Relaxed structures: P63/mmc Be(0001) on Fm-3m Cu(100)

16 cells of Be(0001) on 11 of Cu(100), with [5-720] along [01-2]; the film is strained by +1.1% and −2.1% in the plane and +0.1% along its normal. The learned potential PET-MAD placed the film on the substrate, for up to three pairs of terminations. DFT then relaxed up to 6 Å on each side of the interface, with the rest of the substrate held and the rest of the film rigid, and the same atoms of each slab alone.

The interface (Be96Cu77), relaxed in r2SCAN+rVV10:
173
Lattice="2.5239 7.5718 0 -7.5718 5.0479 0 0 0 34.56" pbc="T T F"
Cu -2.524 2.523 6.561
Cu 0 2.523 6.561
Cu -5.048 5.047 6.561
Cu -2.524 5.047 6.561
Cu 0 5.047 6.561
Cu -5.048 7.571 6.561
Cu -2.524 7.57 6.561
Cu 0 7.57 6.561
Cu 2.524 7.571 6.561
Cu -5.048 10.095 6.561
Cu -2.524 10.095 6.561
Cu -1.263 1.261 8.278
Cu -3.787 3.784 8.278
Cu -1.263 3.784 8.278
Cu 1.261 3.784 8.278
Cu -6.311 6.308 8.278
Cu -3.787 6.308 8.278
Cu -1.263 6.308 8.278
Cu 1.261 6.308 8.278
Cu -3.787 8.832 8.278
Cu -1.263 8.832 8.278
Cu -3.787 11.356 8.278
Cu 0.001 0.001 10.056
Cu -2.523 2.525 10.056
Cu 0.001 2.525 10.056
Cu -5.047 5.049 10.056
Cu -2.523 5.049 10.056
Cu 0.001 5.049 10.056
Cu -5.047 7.573 10.056
Cu -2.523 7.573 10.056
Cu 0.001 7.573 10.056
Cu -5.047 10.097 10.056
Cu -2.523 10.097 10.056
Cu -1.262 1.262 11.81
Cu -3.786 3.786 11.81
Cu -1.262 3.786 11.81
Cu 1.262 3.786 11.81
Cu -6.31 6.31 11.81
Cu -3.786 6.31 11.81
Cu -1.262 6.31 11.81
Cu 1.262 6.31 11.81
Cu -3.786 8.834 11.81
Cu -1.262 8.834 11.81
Cu -3.786 11.358 11.81
Cu -0.005 0.015 13.589
Cu -2.517 2.514 13.587
Cu -0.005 2.536 13.587
Cu -5.049 5.047 13.586
Cu -2.516 5.034 13.586
Cu -0.002 5.055 13.587
Cu -5.05 7.577 13.587
Cu -2.519 7.557 13.587
Cu 0.002 7.57 13.588
Cu -5.051 10.107 13.589
Cu -2.523 10.086 13.587
Cu -3.778 3.754 15.347
Cu -3.78 6.283 15.342
Cu -3.785 8.824 15.34
Cu -3.79 11.375 15.344
Cu -1.26 1.278 15.392
Cu -1.257 3.782 15.392
Cu 1.254 3.82 15.363
Cu -6.319 6.342 15.354
Cu -1.258 6.287 15.384
Cu 1.259 6.339 15.378
Cu -1.257 8.802 15.364
Cu -5.046 5.054 17.126
Cu -2.562 7.518 17.148
Cu -5.036 7.572 17.134
Cu -5.016 10.107 17.14
Cu -2.542 10.09 17.123
Cu -2.561 2.453 17.207
Cu 0.04 2.621 17.216
Cu -2.565 4.951 17.186
Cu -7.528 5.105 17.174
Cu 0.029 5.118 17.229
Cu -0.01 7.571 17.223
Be -3.793 8.987 18.873
Be -3.683 11.246 18.875
Be -6.079 5.906 18.969
Be -3.922 6.761 18.961
Be -4.069 4.571 19.064
Be -5.94 8.097 19.085
Be -1.694 9.956 19.13
Be -0.4 2.025 19.229
Be -2.194 3.365 19.157
Be -0.214 4.232 19.204
Be -2.016 5.573 19.171
Be -0.032 6.465 19.182
Be 1.94 7.41 19.218
Be -1.848 7.766 19.167
Be 0.148 8.706 19.164
Be -5.798 10.276 19.164
Be -3.008 2.275 20.935
Be -4.901 3.549 20.871
Be 1.107 4.151 20.935
Be -2.856 4.485 20.923
Be -6.774 4.795 20.886
Be -4.737 5.757 20.859
Be -2.699 6.697 20.905
Be -6.618 6.995 20.914
Be -0.638 7.636 20.945
Be -4.571 7.961 20.856
Be -2.538 8.91 20.886
Be -4.409 10.164 20.862
Be -1.113 1.002 20.959
Be -0.957 3.215 20.956
Be -0.796 5.425 20.951
Be 1.259 6.36 20.951
Be -0.344 2.068 22.699
Be -2.255 3.339 22.697
Be -0.191 4.279 22.703
Be -4.147 4.597 22.677
Be -2.098 5.548 22.691
Be -6.025 5.851 22.676
Be -0.039 6.49 22.704
Be -3.987 6.802 22.672
Be 2.026 7.428 22.694
Be -1.939 7.756 22.685
Be -5.863 8.058 22.683
Be 0.114 8.701 22.702
Be -3.826 9.009 22.667
Be -1.781 9.963 22.681
Be -5.703 10.266 22.688
Be -3.664 11.216 22.669
Be -1.117 1.01 24.471
Be -3.01 2.272 24.471
Be -0.96 3.218 24.471
Be -4.903 3.534 24.471
Be 1.091 4.165 24.471
Be -2.853 4.48 24.471
Be -6.796 4.796 24.471
Be -0.802 5.427 24.471
Be -4.746 5.742 24.471
Be 1.249 6.373 24.471
Be -2.695 6.689 24.471
Be -6.639 7.004 24.471
Be -0.644 7.635 24.471
Be -4.588 7.951 24.471
Be -2.537 8.897 24.471
Be -4.43 10.159 24.471
Be -0.356 2.068 26.257
Be -2.248 3.33 26.257
Be -0.198 4.276 26.257
Be -4.141 4.592 26.257
Be -2.091 5.538 26.257
Be -6.034 5.854 26.257
Be -0.04 6.485 26.257
Be -3.984 6.8 26.257
Be 2.011 7.431 26.257
Be -1.933 7.747 26.257
Be -5.877 8.062 26.257
Be 0.118 8.693 26.257
Be -3.826 9.009 26.257
Be -1.775 9.955 26.257
Be -5.719 10.271 26.257
Be -3.668 11.217 26.257
Be -1.113 1.01 28.091
Be -3.006 2.272 28.091
Be -0.955 3.219 28.091
Be -4.899 3.534 28.091
Be 1.096 4.165 28.091
Be -2.848 4.481 28.091
Be -6.792 4.796 28.091
Be -0.797 5.427 28.091
Be -4.741 5.743 28.091
Be 1.253 6.373 28.091
Be -2.69 6.689 28.091
Be -6.634 7.005 28.091
Be -0.64 7.635 28.091
Be -4.583 7.951 28.091
Be -2.532 8.897 28.091
Be -4.425 10.159 28.091

The strained slab of P63/mmc Be(0001) alone (Be96), relaxed in r2SCAN+rVV10:
96
Lattice="2.5239 7.5718 0 -7.5718 5.0479 0 0 0 22.4" pbc="T T F"
Be -0.334 2.058 6.678
Be -2.228 3.32 6.678
Be -0.177 4.267 6.678
Be -4.121 4.582 6.678
Be -2.07 5.529 6.678
Be -6.013 5.844 6.678
Be -0.019 6.475 6.678
Be -3.963 6.791 6.678
Be 2.032 7.421 6.678
Be -1.912 7.737 6.678
Be -5.856 8.053 6.678
Be 0.139 8.683 6.678
Be -3.805 8.999 6.678
Be -1.754 9.945 6.678
Be -5.698 10.261 6.678
Be -3.647 11.207 6.678
Be -1.11 1.017 8.512
Be -3.003 2.279 8.512
Be -0.952 3.226 8.512
Be -4.896 3.541 8.512
Be 1.098 4.172 8.512
Be -2.845 4.488 8.512
Be -6.789 4.803 8.512
Be -0.795 5.434 8.512
Be -4.738 5.75 8.512
Be 1.256 6.381 8.512
Be -2.688 6.696 8.512
Be -6.631 7.012 8.512
Be -0.637 7.643 8.512
Be -4.581 7.958 8.512
Be -2.53 8.905 8.512
Be -4.423 10.167 8.512
Be -0.346 2.059 10.296
Be -2.239 3.321 10.296
Be -0.188 4.267 10.296
Be -4.132 4.583 10.296
Be -2.081 5.529 10.296
Be -6.025 5.845 10.296
Be -0.031 6.476 10.296
Be -3.974 6.791 10.296
Be 2.02 7.422 10.296
Be -1.924 7.738 10.296
Be -5.867 8.053 10.296
Be 0.127 8.684 10.296
Be -3.817 9 10.296
Be -1.766 9.946 10.296
Be -5.71 10.262 10.296
Be -3.659 11.208 10.296
Be -1.114 1.011 12.088
Be -3.007 2.273 12.088
Be -0.956 3.22 12.088
Be -4.9 3.535 12.088
Be 1.095 4.166 12.088
Be -2.849 4.482 12.088
Be -6.793 4.797 12.088
Be -0.798 5.428 12.088
Be -4.742 5.744 12.088
Be 1.252 6.375 12.088
Be -2.691 6.69 12.088
Be -6.635 7.006 12.088
Be -0.641 7.637 12.088
Be -4.584 7.952 12.088
Be -2.534 8.899 12.088
Be -4.427 10.161 12.088
Be -0.352 2.069 13.874
Be -2.245 3.331 13.874
Be -0.194 4.278 13.874
Be -4.138 4.593 13.874
Be -2.087 5.539 13.874
Be -6.031 5.855 13.874
Be -0.037 6.486 13.874
Be -3.98 6.801 13.874
Be 2.014 7.432 13.874
Be -1.929 7.748 13.874
Be -5.873 8.063 13.874
Be 0.121 8.694 13.874
Be -3.822 9.01 13.874
Be -1.772 9.956 13.874
Be -5.715 10.272 13.874
Be -3.665 11.218 13.874
Be -1.109 1.012 15.708
Be -3.002 2.273 15.708
Be -0.952 3.22 15.708
Be -4.895 3.535 15.708
Be 1.099 4.166 15.708
Be -2.845 4.482 15.708
Be -6.788 4.797 15.708
Be -0.794 5.428 15.708
Be -4.737 5.744 15.708
Be 1.257 6.375 15.708
Be -2.687 6.69 15.708
Be -6.63 7.006 15.708
Be -0.636 7.637 15.708
Be -4.58 7.952 15.708
Be -2.529 8.899 15.708
Be -4.422 10.161 15.708
